Relaxed structures: F-43m ZnS(110) on R-3m RbLaO2(10-14)

3 cells of ZnS(110) on 2 of RbLaO2(10-14), with [1-10] along [1-210]; the film is strained by −2.0% and −3.4% in the plane and +2.4% along its normal. The learned potential PET-MAD placed the film on the substrate, for up to three pairs of terminations. DFT then relaxed up to 6 Å on each side of the interface, with the rest of the substrate held and the rest of the film rigid, and the same atoms of each slab alone.

The interface (14 La, 28 O, 14 Rb, 30 S and 30 Zn atoms), relaxed in r2SCAN+rVV10:
116
Lattice="3.7224 0 0 0 15.5688 0 0 0 50.4" pbc="T T F"
Rb 0.004 4.903 6.678
Rb 0.004 12.687 6.678
O 1.86 7.276 6.88
O 1.86 15.06 6.88
La 3.721 0.943 6.995
La 3.721 8.727 6.995
O 1.861 2.611 7.178
O 1.861 10.395 7.178
O 0.003 1.218 9.32
O 0.003 9.002 9.32
La 1.858 2.841 9.546
La 1.858 10.625 9.546
Rb 1.865 6.656 9.614
Rb 1.865 14.44 9.614
O 0 4.396 9.825
O 0 12.181 9.825
O 1.861 2.97 12.037
O 1.861 10.754 12.037
Rb 0 0.664 12.275
La 0 4.557 12.275
Rb 0 8.449 12.275
La 0 12.341 12.275
O 1.861 6.144 12.513
O 1.861 13.928 12.513
O 0 4.75 14.725
O 0 12.534 14.725
Rb 1.861 2.445 14.963
La 1.861 6.337 14.963
Rb 1.861 10.229 14.963
La 1.861 14.121 14.963
O 0 0.139 15.201
O 0 7.923 15.201
O 1.861 6.53 17.412
O 1.861 14.314 17.412
La 0 0.332 17.65
Rb 0 4.224 17.65
La 0 8.117 17.65
Rb 0 12.009 17.65
O 1.861 1.919 17.888
O 1.861 9.703 17.888
O 0 0.45 20.107
O 0.001 8.345 20.093
La 1.861 2.088 20.339
Rb 1.862 6.003 20.257
La 1.862 9.863 20.39
Rb 1.862 13.768 20.428
O 0 3.661 20.535
O 0.001 11.505 20.847
O 1.861 2.297 22.715
O 1.863 9.917 22.762
La 0 3.966 22.914
O 1.861 5.392 22.885
Rb 3.72 0.168 23.108
Rb 0.001 7.606 23.205
La 0.002 11.366 23.224
O 1.864 12.79 23.877
Zn 1.865 13.546 25.631
S 0.004 4.316 26.044
S 0.004 9.575 25.962
S 0.005 14.81 26.043
Zn 1.865 3.173 26.59
Zn 1.865 8.554 26.629
S 1.865 12.181 27.855
Zn 0.004 0.208 28.049
Zn 0.004 5.527 28.025
Zn 0.004 10.887 27.984
S 1.865 6.877 28.104
S 1.865 1.603 28.161
S 0.004 9.53 29.927
Zn 1.865 13.26 29.909
Zn 1.865 2.936 30.024
S 0.004 4.293 29.981
S 0.004 14.608 30.03
Zn 1.866 8.191 30.051
Zn 0.005 0.342 31.933
S 1.866 1.683 31.932
Zn 0.005 5.532 31.933
S 1.866 6.872 31.932
Zn 0.005 10.722 31.933
S 1.866 12.062 31.932
Zn 1.866 2.937 33.877
S 0.005 4.278 33.876
Zn 1.866 8.127 33.877
S 0.005 9.467 33.876
Zn 1.866 13.316 33.877
S 0.005 14.657 33.876
Zn 0.005 0.342 35.821
S 1.866 1.683 35.821
Zn 0.005 5.532 35.821
S 1.866 6.872 35.821
Zn 0.005 10.722 35.821
S 1.866 12.062 35.821
Zn 1.866 2.937 37.766
S 0.005 4.278 37.765
Zn 1.866 8.127 37.766
S 0.005 9.467 37.765
Zn 1.866 13.316 37.766
S 0.005 14.657 37.765
Zn 0.004 0.355 39.678
S 1.865 1.704 39.732
Zn 0.004 5.545 39.678
S 1.865 6.894 39.732
Zn 0.004 10.734 39.678
S 1.865 12.084 39.732
S 0.003 4.271 41.614
S 0.003 9.461 41.614
S 0.003 14.65 41.614
Zn 1.865 2.92 41.741
Zn 1.865 8.11 41.741
Zn 1.865 13.299 41.741
Zn 3.721 0.718 43.165
Zn 3.721 5.907 43.165
Zn 3.721 11.097 43.165
S 1.861 1.792 43.749
S 1.861 6.982 43.749
S 1.861 12.172 43.749

The strained slab of F-43m ZnS(110) alone (30 S and 30 Zn atoms), relaxed in r2SCAN+rVV10:
60
Lattice="3.7224 0 0 0 15.5688 0 0 0 32" pbc="T T F"
S 0.001 4.37 7.099
S 0.001 9.56 7.099
S 0.002 14.749 7.098
Zn 1.861 3.298 7.686
Zn 1.862 8.489 7.685
Zn 1.862 13.677 7.685
Zn 0.005 0.307 9.107
Zn 0.005 5.497 9.108
Zn 0.005 10.688 9.108
S 1.867 1.659 9.237
S 1.866 6.85 9.237
S 1.866 12.04 9.237
S 0.006 4.28 11.12
S 0.005 9.47 11.119
S 0.006 14.66 11.119
Zn 1.867 2.933 11.172
Zn 1.867 8.123 11.172
Zn 1.867 13.312 11.172
Zn 0.006 0.321 13.086
S 1.867 1.661 13.085
Zn 0.006 5.511 13.086
S 1.867 6.851 13.085
Zn 0.006 10.7 13.086
S 1.867 12.041 13.085
Zn 1.867 2.916 15.03
S 0.006 4.256 15.029
Zn 1.867 8.105 15.03
S 0.006 9.446 15.029
Zn 1.867 13.295 15.03
S 0.006 14.635 15.029
Zn 0.006 0.321 16.974
S 1.867 1.661 16.974
Zn 0.006 5.511 16.974
S 1.867 6.851 16.974
Zn 0.006 10.7 16.974
S 1.867 12.041 16.974
Zn 1.867 2.916 18.919
S 0.006 4.256 18.918
Zn 1.867 8.105 18.919
S 0.006 9.446 18.918
Zn 1.867 13.295 18.919
S 0.006 14.635 18.918
Zn 0.005 0.334 20.831
Zn 0.005 5.523 20.831
Zn 0.005 10.713 20.831
S 1.866 1.683 20.885
S 1.866 6.872 20.885
S 1.866 12.062 20.885
S 0.004 4.25 22.767
S 0.004 9.44 22.767
S 0.004 14.629 22.767
Zn 1.866 2.898 22.894
Zn 1.866 8.088 22.894
Zn 1.866 13.278 22.894
Zn 0 0.696 24.318
Zn 0 5.886 24.318
Zn 0 11.075 24.318
S 1.862 1.771 24.902
S 1.862 6.961 24.902
S 1.862 12.15 24.902
